Relaxed structures from a DFT study of the Σ43 (335)[1-10] symmetric tilt grain boundary in fcc Al

They can include metastable forms and reference structures, such as a clean host or a free molecule. Learned potentials proposed many of the starting structures, and made any amorphous part.

One form of the boundary (Al44), relaxed in r2SCAN:
{"group": "Cmc2_1", "cell": {"a": 2.825, "b": 18.522, "c": 27.357}, "sites": [["Al", "4a", 0, 0.0243, 0.4173], ["Al", "4a", 0, 0.0246, 0.249], ["Al", "4a", 0, 0.0467, 0.5935], ["Al", "4a", 0, 0.0734, 0.1573], ["Al", "4a", 0, 0.0932, 0.9805], ["Al", "4a", 0, 0.1093, 0.7985], ["Al", "4a", 0, 0.1419, 0.3404], ["Al", "4a", 0, 0.1631, 0.5245], ["Al", "4a", 0, 0.1882, 0.703], ["Al", "4a", 0, 0.2093, 0.048], ["Al", "4a", 0, 0.2311, 0.8697], ["Al", "4a", 0, 0.2641, 0.2827], ["Al", "4a", 0, 0.279, 0.4586], ["Al", "4a", 0, 0.3014, 0.6373], ["Al", "4a", 0, 0.3257, 0.1139], ["Al", "4a", 0, 0.346, 0.7368], ["Al", "4a", 0, 0.3482, 0.9339], ["Al", "4a", 0, 0.3955, 0.3912], ["Al", "4a", 0, 0.4187, 0.5691], ["Al", "4a", 0, 0.4402, 0.1834], ["Al", "4a", 0, 0.4641, 0.0046], ["Al", "4a", 0, 0.4858, 0.8318]]}

One form of the boundary (Al48), relaxed in r2SCAN:
{"group": "Cmc2_1", "cell": {"a": 2.825, "b": 18.522, "c": 29.928}, "sites": [["Al", "4a", 0, 0.0136, 0.2665], ["Al", "4a", 0, 0.0352, 0.4345], ["Al", "4a", 0, 0.055, 0.5974], ["Al", "4a", 0, 0.0808, 0.9977], ["Al", "4a", 0, 0.1037, 0.8361], ["Al", "4a", 0, 0.1077, 0.681], ["Al", "4a", 0, 0.1344, 0.2124], ["Al", "4a", 0, 0.1512, 0.3742], ["Al", "4a", 0, 0.1745, 0.5377], ["Al", "4a", 0, 0.1974, 0.058], ["Al", "4a", 0, 0.221, 0.8949], ["Al", "4a", 0, 0.2392, 0.7291], ["Al", "4a", 0, 0.2678, 0.3131], ["Al", "4a", 0, 0.2911, 0.4766], ["Al", "4a", 0, 0.3122, 0.1193], ["Al", "4a", 0, 0.3156, 0.6399], ["Al", "4a", 0, 0.3369, 0.9561], ["Al", "4a", 0, 0.3592, 0.7927], ["Al", "4a", 0, 0.386, 0.2574], ["Al", "4a", 0, 0.4077, 0.4163], ["Al", "4a", 0, 0.4296, 0.5799], ["Al", "4a", 0, 0.4533, 0.0163], ["Al", "4a", 0, 0.476, 0.8516], ["Al", "4a", 0, 0.4772, 0.6715]]}

One form of the boundary (Al46), relaxed in r2SCAN:
{"group": "Cmc2_1", "cell": {"a": 2.825, "b": 18.522, "c": 28.687}, "sites": [["Al", "4a", 0, 0.0018, 0.7346], ["Al", "4a", 0, 0.0226, 0.4052], ["Al", "4a", 0, 0.046, 0.5756], ["Al", "4a", 0, 0.0732, 0.1412], ["Al", "4a", 0, 0.0931, 0.9686], ["Al", "4a", 0, 0.1161, 0.7971], ["Al", "4a", 0, 0.1389, 0.3418], ["Al", "4a", 0, 0.1625, 0.5136], ["Al", "4a", 0, 0.1652, 0.7015], ["Al", "4a", 0, 0.2038, 0.1922], ["Al", "4a", 0, 0.2101, 0.0307], ["Al", "4a", 0, 0.2333, 0.8629], ["Al", "4a", 0, 0.2585, 0.2787], ["Al", "4a", 0, 0.2782, 0.4472], ["Al", "4a", 0, 0.3009, 0.6127], ["Al", "4a", 0, 0.3266, 0.1023], ["Al", "4a", 0, 0.3496, 0.9272], ["Al", "4a", 0, 0.3746, 0.7571], ["Al", "4a", 0, 0.3946, 0.3832], ["Al", "4a", 0, 0.4188, 0.554], ["Al", "4a", 0, 0.447, 0.1594], ["Al", "4a", 0, 0.4651, 0.9906], ["Al", "4a", 0, 0.4895, 0.8203]]}

One form of the boundary (Al46), relaxed in r2SCAN:
{"group": "Cmc2_1", "cell": {"a": 2.825, "b": 18.522, "c": 28.687}, "sites": [["Al", "4a", 0, 0.0018, 0.7001], ["Al", "4a", 0, 0.0226, 0.3707], ["Al", "4a", 0, 0.046, 0.541], ["Al", "4a", 0, 0.0732, 0.1067], ["Al", "4a", 0, 0.0931, 0.9341], ["Al", "4a", 0, 0.1161, 0.7626], ["Al", "4a", 0, 0.1389, 0.3072], ["Al", "4a", 0, 0.1624, 0.4791], ["Al", "4a", 0, 0.1652, 0.6669], ["Al", "4a", 0, 0.2038, 0.1576], ["Al", "4a", 0, 0.2101, 0.9962], ["Al", "4a", 0, 0.2333, 0.8284], ["Al", "4a", 0, 0.2585, 0.2441], ["Al", "4a", 0, 0.2782, 0.4127], ["Al", "4a", 0, 0.3009, 0.5781], ["Al", "4a", 0, 0.3266, 0.0678], ["Al", "4a", 0, 0.3496, 0.8926], ["Al", "4a", 0, 0.3746, 0.7226], ["Al", "4a", 0, 0.3945, 0.3487], ["Al", "4a", 0, 0.4188, 0.5194], ["Al", "4a", 0, 0.447, 0.1249], ["Al", "4a", 0, 0.4651, 0.956], ["Al", "4a", 0, 0.4895, 0.7857]]}

One form of the boundary (Al46), relaxed in r2SCAN:
{"group": "Cmc2_1", "cell": {"a": 2.825, "b": 18.522, "c": 28.687}, "sites": [["Al", "4a", 0, 0.0105, 0.3528], ["Al", "4a", 0, 0.0349, 0.5231], ["Al", "4a", 0, 0.053, 0.6919], ["Al", "4a", 0, 0.0813, 0.0865], ["Al", "4a", 0, 0.1055, 0.9157], ["Al", "4a", 0, 0.1253, 0.2896], ["Al", "4a", 0, 0.1503, 0.4597], ["Al", "4a", 0, 0.1734, 0.6348], ["Al", "4a", 0, 0.1991, 0.1452], ["Al", "4a", 0, 0.2218, 0.9797], ["Al", "4a", 0, 0.2416, 0.8112], ["Al", "4a", 0, 0.2667, 0.3954], ["Al", "4a", 0, 0.2899, 0.5632], ["Al", "4a", 0, 0.2962, 0.7247], ["Al", "4a", 0, 0.3348, 0.234], ["Al", "4a", 0, 0.3376, 0.0461], ["Al", "4a", 0, 0.3611, 0.8743], ["Al", "4a", 0, 0.3839, 0.3296], ["Al", "4a", 0, 0.4069, 0.5011], ["Al", "4a", 0, 0.4268, 0.6737], ["Al", "4a", 0, 0.454, 0.1081], ["Al", "4a", 0, 0.4774, 0.9377], ["Al", "4a", 0, 0.4982, 0.2671]]}

One form of the boundary (Al46), relaxed in r2SCAN:
{"group": "Cmc2_1", "cell": {"a": 2.825, "b": 18.522, "c": 28.687}, "sites": [["Al", "4a", 0, 0.0018, 0.6349], ["Al", "4a", 0, 0.0226, 0.3055], ["Al", "4a", 0, 0.046, 0.4758], ["Al", "4a", 0, 0.0732, 0.0415], ["Al", "4a", 0, 0.0931, 0.8689], ["Al", "4a", 0, 0.1161, 0.6974], ["Al", "4a", 0, 0.1389, 0.242], ["Al", "4a", 0, 0.1624, 0.4139], ["Al", "4a", 0, 0.1652, 0.6017], ["Al", "4a", 0, 0.2038, 0.0924], ["Al", "4a", 0, 0.2101, 0.931], ["Al", "4a", 0, 0.2333, 0.7632], ["Al", "4a", 0, 0.2584, 0.1789], ["Al", "4a", 0, 0.2782, 0.3475], ["Al", "4a", 0, 0.3009, 0.5129], ["Al", "4a", 0, 0.3266, 0.0026], ["Al", "4a", 0, 0.3497, 0.8274], ["Al", "4a", 0, 0.3746, 0.6574], ["Al", "4a", 0, 0.3945, 0.2835], ["Al", "4a", 0, 0.4187, 0.4542], ["Al", "4a", 0, 0.447, 0.0597], ["Al", "4a", 0, 0.4651, 0.8908], ["Al", "4a", 0, 0.4895, 0.7205]]}

The cleaved cell (Al44), relaxed in r2SCAN:
44
Lattice="2.8246 0 0 -1.4123 9.2612 0 0 0 40.3572" pbc="T T F"
Al 0.001 0.011 7.036
Al 1.413 2.331 7.633
Al 0.001 4.678 8.197
Al 1.413 7.044 8.691
Al 1.413 0.181 9.462
Al 0.001 2.549 10.064
Al 1.413 4.918 10.649
Al 0.001 7.277 11.177
Al 0.001 0.394 11.861
Al 1.413 2.777 12.461
Al 0.001 5.148 13.069
Al 1.413 7.506 13.647
Al 1.413 0.622 14.297
Al 0.001 2.983 14.897
Al 1.413 5.356 15.501
Al 0.001 7.72 16.08
Al 0.001 0.833 16.744
Al 1.413 3.203 17.323
Al 0.001 5.555 17.932
Al 1.413 7.888 18.491
Al 1.413 1.086 19.192
Al 0.001 3.472 19.757
Al 0.001 6.428 20.613
Al 1.413 8.818 21.007
Al 1.413 4.42 21.902
Al 0.001 2.083 22.362
Al 0.001 9.082 23.271
Al 1.413 6.713 23.439
Al 0.001 4.373 24.28
Al 1.413 2.034 24.88
Al 1.413 8.912 25.594
Al 0.001 6.557 26.003
Al 1.413 4.21 26.718
Al 0.001 1.853 27.329
Al 0.001 8.726 27.958
Al 1.413 6.367 28.497
Al 0.001 3.988 29.186
Al 1.413 1.633 29.746
Al 1.413 8.529 30.34
Al 0.001 6.16 30.91
Al 1.413 3.758 31.673
Al 0.001 1.402 32.203
Al 0.001 8.33 32.773
Al 1.413 5.999 33.322

The cleaved cell (Al44), relaxed in r2SCAN:
44
Lattice="2.8246 0 0 -1.4123 9.2612 0 0 0 40.3572" pbc="T T F"
Al 1.413 6.545 6.955
Al 1.413 9.219 7.697
Al 1.413 2.332 8.215
Al 0.001 4.768 8.692
Al 1.413 7.148 9.569
Al 1.413 0.238 10.121
Al 0.001 2.608 10.646
Al 1.413 4.948 11.238
Al 0.001 7.321 11.924
Al 0.001 0.436 12.512
Al 1.413 2.805 13.086
Al 0.001 5.166 13.704
Al 1.413 7.528 14.338
Al 1.413 0.641 14.943
Al 0.001 3.005 15.535
Al 1.413 5.378 16.154
Al 0.001 7.746 16.748
Al 0.001 0.854 17.383
Al 1.413 3.223 17.965
Al 0.001 5.573 18.585
Al 1.413 7.902 19.145
Al 1.413 1.111 19.831
Al 0.001 3.481 20.393
Al 0.001 6.427 21.273
Al 1.413 8.832 21.647
Al 1.413 4.416 22.56
Al 0.001 2.074 23.02
Al 0.001 9.045 23.903
Al 1.413 6.671 24.169
Al 0.001 4.324 24.942
Al 1.413 1.979 25.545
Al 1.413 8.848 26.229
Al 0.001 6.494 26.714
Al 1.413 4.146 27.365
Al 0.001 1.778 27.98
Al 0.001 8.637 28.611
Al 1.413 6.275 29.224
Al 0.001 3.917 29.782
Al 1.413 1.548 30.367
Al 1.413 8.436 30.989
Al 0.001 6.047 31.734
Al 1.413 3.682 32.229
Al 0.001 1.341 32.802
Al 0.001 8.281 33.402
